Relaxed crystal structures

Sm3Pd4As4 (Immm), relaxed in r2SCAN:
{"group": "Immm", "cell": {"a": 4.242, "b": 7.104, "c": 14.126}, "sites": [["Sm", "2a", 0, 0, 0], ["Sm", "4j", 0.5, 0, 0.3696], ["Pd", "8l", 0, 0.3016, 0.3288], ["As", "4h", 0, 0.1963, 0.5], ["As", "4i", 0, 0, 0.2153]]}

SmPd5Ag2 (I4/mmm), relaxed in r2SCAN:
{"group": "I4/mmm", "cell": {"a": 4.157, "c": 15.668}, "sites": [["Sm", "2a", 0, 0, 0], ["Pd", "2b", 0, 0, 0.5], ["Pd", "8g", 0, 0.5, 0.1288], ["Ag", "4e", 0, 0, 0.2509]]}

SmPd5Ag4 (Cmmm), relaxed in r2SCAN:
{"group": "Cmmm", "cell": {"a": 4.156, "b": 19.849, "c": 4.117}, "sites": [["Sm", "2a", 0, 0, 0], ["Pd", "2c", 0.5, 0, 0.5], ["Pd", "4i", 0, 0.3968, 0], ["Pd", "4j", 0, 0.1027, 0.5], ["Ag", "4i", 0, 0.2, 0], ["Ag", "4j", 0, 0.301, 0.5]]}

SmPd5Zn2 (I4/mmm), relaxed in r2SCAN:
{"group": "I4/mmm", "cell": {"a": 4.162, "c": 14.707}, "sites": [["Sm", "2a", 0, 0, 0], ["Pd", "2b", 0, 0, 0.5], ["Pd", "8g", 0, 0.5, 0.143], ["Zn", "4e", 0, 0, 0.2524]]}

SmPd5Cu4 (Cmmm), relaxed in r2SCAN:
{"group": "Cmmm", "cell": {"a": 4.158, "b": 17.021, "c": 4.152}, "sites": [["Sm", "2a", 0, 0, 0], ["Pd", "2c", 0.5, 0, 0.5], ["Pd", "4i", 0, 0.3785, 0], ["Pd", "4j", 0, 0.1203, 0.5], ["Cu", "4i", 0, 0.2121, 0], ["Cu", "4j", 0, 0.2891, 0.5]]}

Li2PdAs (F-43m), relaxed in r2SCAN:
{"group": "F-43m", "cell": {"a": 6.04}, "sites": [["As", "4a", 0, 0, 0], ["Li", "4b", 0.5, 0.5, 0.5], ["Pd", "4c", 0.25, 0.25, 0.25], ["Li", "4d", 0.75, 0.75, 0.75]]}

SmPd4Au4 (I4/mmm), relaxed in r2SCAN:
{"group": "I4/mmm", "cell": {"a": 8.82, "c": 4.01}, "sites": [["Sm", "2a", 0, 0, 0], ["Pd", "8h", 0.3304, 0.3304, 0], ["Au", "8i", 0.3339, 0, 0]]}

SmPd4Ag4 (I4/mmm), relaxed in r2SCAN:
{"group": "I4/mmm", "cell": {"a": 8.842, "c": 3.972}, "sites": [["Sm", "2a", 0, 0, 0], ["Pd", "8h", 0.3303, 0.3303, 0], ["Ag", "8i", 0.3375, 0, 0]]}

SmPd4Ag5 (P4/mmm), relaxed in r2SCAN:
{"group": "P4/mmm", "cell": {"a": 4.128, "c": 20.225}, "sites": [["Sm", "2g", 0, 0, 0.1027], ["Pd", "2f", 0, 0.5, 0], ["Pd", "2h", 0.5, 0.5, 0.1022], ["Pd", "4i", 0, 0.5, 0.2038], ["Ag", "2g", 0, 0, 0.2993], ["Ag", "2h", 0.5, 0.5, 0.2984], ["Ag", "4i", 0, 0.5, 0.3991], ["Ag", "1b", 0, 0, 0.5], ["Ag", "1d", 0.5, 0.5, 0.5]]}

SmPd4Au5 (P4/m), relaxed in r2SCAN:
{"group": "P4/m", "cell": {"a": 6.609, "c": 3.981}, "sites": [["Sm", "1a", 0, 0, 0], ["Pd", "4k", 0.3072, 0.1032, 0.5], ["Au", "4j", 0.1979, 0.4024, 0], ["Au", "1d", 0.5, 0.5, 0.5]]}

SmPd5Au4 (P4/m), relaxed in r2SCAN:
{"group": "P4/m", "cell": {"a": 6.625, "c": 3.896}, "sites": [["Sm", "1a", 0, 0, 0], ["Pd", "4k", 0.308, 0.1036, 0.5], ["Au", "4j", 0.2026, 0.4019, 0], ["Pd", "1d", 0.5, 0.5, 0.5]]}

SmPd5Au4 (Cmmm), relaxed in r2SCAN:
{"group": "Cmmm", "cell": {"a": 4.158, "b": 19.966, "c": 4.122}, "sites": [["Sm", "2a", 0, 0, 0], ["Pd", "2c", 0.5, 0, 0.5], ["Pd", "4i", 0, 0.3971, 0], ["Pd", "4j", 0, 0.1021, 0.5], ["Au", "4i", 0, 0.1997, 0], ["Au", "4j", 0, 0.3019, 0.5]]}

SmPd5Ag4 (P-4m2), relaxed in r2SCAN:
{"group": "P-4m2", "cell": {"a": 4.137, "c": 19.803}, "sites": [["Sm", "2e", 0, 0, 0.1041], ["Pd", "2g", 0, 0.5, 0], ["Pd", "2f", 0.5, 0.5, 0.1042], ["Pd", "2g", 0, 0.5, 0.207], ["Pd", "2g", 0, 0.5, 0.7935], ["Ag", "2e", 0, 0, 0.3038], ["Ag", "2f", 0.5, 0.5, 0.3029], ["Pd", "2g", 0, 0.5, 0.4018], ["Ag", "2g", 0, 0.5, 0.5985], ["Ag", "1d", 0, 0, 0.5], ["Ag", "1c", 0.5, 0.5, 0.5]]}

SmPd5Ag4 (P4/mmm), relaxed in r2SCAN:
{"group": "P4/mmm", "cell": {"a": 4.141, "c": 19.78}, "sites": [["Sm", "2g", 0, 0, 0.104], ["Pd", "2f", 0, 0.5, 0], ["Pd", "2h", 0.5, 0.5, 0.1043], ["Pd", "4i", 0, 0.5, 0.2068], ["Ag", "2g", 0, 0, 0.304], ["Ag", "2h", 0.5, 0.5, 0.3029], ["Ag", "4i", 0, 0.5, 0.4043], ["Pd", "1b", 0, 0, 0.5], ["Pd", "1d", 0.5, 0.5, 0.5]]}
